Relaxed structures: ReF6

Hydrostatic pressure was applied to ReF6. The atoms and the lattice relaxed at each pressure.

ReF6 (R-3), spin-polarized, relaxed in HSE06+D3(BJ):
{"group": "R-3", "cell": {"a": 5.187, "c": 13.799}, "sites": [["F", "18f", 0.0037, 0.7098, 0.0739], ["Re", "3a", 0, 0, 0]]}

ReF6 (R-3), at 1 GPa, spin-polarized, relaxed in r2SCAN+D3(BJ):
{"group": "R-3", "cell": {"a": 4.906, "c": 13.201}, "sites": [["F", "18f", 0.002, 0.6904, 0.0776], ["Re", "3a", 0, 0, 0]]}

ReF6 (R-3), at 1 GPa, spin-polarized, relaxed in rVV10:
{"group": "R-3", "cell": {"a": 4.875, "c": 13.413}, "sites": [["F", "18f", 0.0019, 0.688, 0.08], ["Re", "3a", 0, 0, 0]]}

ReF6 (R-3), at 1 GPa, spin-polarized, relaxed in HSE06+D3(BJ):
{"group": "R-3", "cell": {"a": 5.015, "c": 13.409}, "sites": [["F", "18f", 0.0035, 0.7, 0.076], ["Re", "3a", 0, 0, 0]]}

ReF6 (R-3), at 2 GPa, spin-polarized, relaxed in r2SCAN+D3(BJ):
{"group": "R-3", "cell": {"a": 4.835, "c": 13.025}, "sites": [["F", "18f", 0.0019, 0.6859, 0.0786], ["Re", "3a", 0, 0, 0]]}

ReF6 (R-3), at 2 GPa, spin-polarized, relaxed in rVV10:
{"group": "R-3", "cell": {"a": 4.81, "c": 13.268}, "sites": [["F", "18f", 0.0018, 0.6841, 0.0809], ["Re", "3a", 0, 0, 0]]}

ReF6 (R-3), at 2 GPa, spin-polarized, relaxed in HSE06+D3(BJ):
{"group": "R-3", "cell": {"a": 4.92, "c": 13.189}, "sites": [["F", "18f", 0.0035, 0.3091, 0.0773], ["Re", "3a", 0, 0, 0]]}

ReF6 (R-3), at 4 GPa, spin-polarized, relaxed in r2SCAN+D3(BJ) (doubtful):
{"group": "R-3", "cell": {"a": 4.671, "c": 13.074}, "sites": [["F", "18f", 0.0014, 0.3195, 0.0817], ["Re", "3a", 0, 0, 0]]}

ReF6 (R-3), at 4 GPa, spin-polarized, relaxed in rVV10:
{"group": "R-3", "cell": {"a": 4.718, "c": 13.069}, "sites": [["F", "18f", 0.0015, 0.323, 0.0822], ["Re", "3a", 0, 0, 0]]}
